Relaxed crystal structures

CoRuO4 (Cmmm), relaxed in r2SCAN:
{"group": "Cmmm", "cell": {"a": 6.228, "b": 6.125, "c": 2.979}, "sites": [["Ru", "2a", 0, 0, 0], ["Co", "2c", 0.5, 0, 0.5], ["O", "4h", 0.2009, 0, 0.5], ["O", "4i", 0, 0.3083, 0]]}

FeRhO4 (Cmmm), relaxed in r2SCAN:
{"group": "Cmmm", "cell": {"a": 6.303, "b": 6.28, "c": 3.004}, "sites": [["Fe", "2a", 0, 0, 0], ["Rh", "2c", 0.5, 0, 0.5], ["O", "4h", 0.1914, 0, 0.5], ["O", "4i", 0, 0.2984, 0]]}
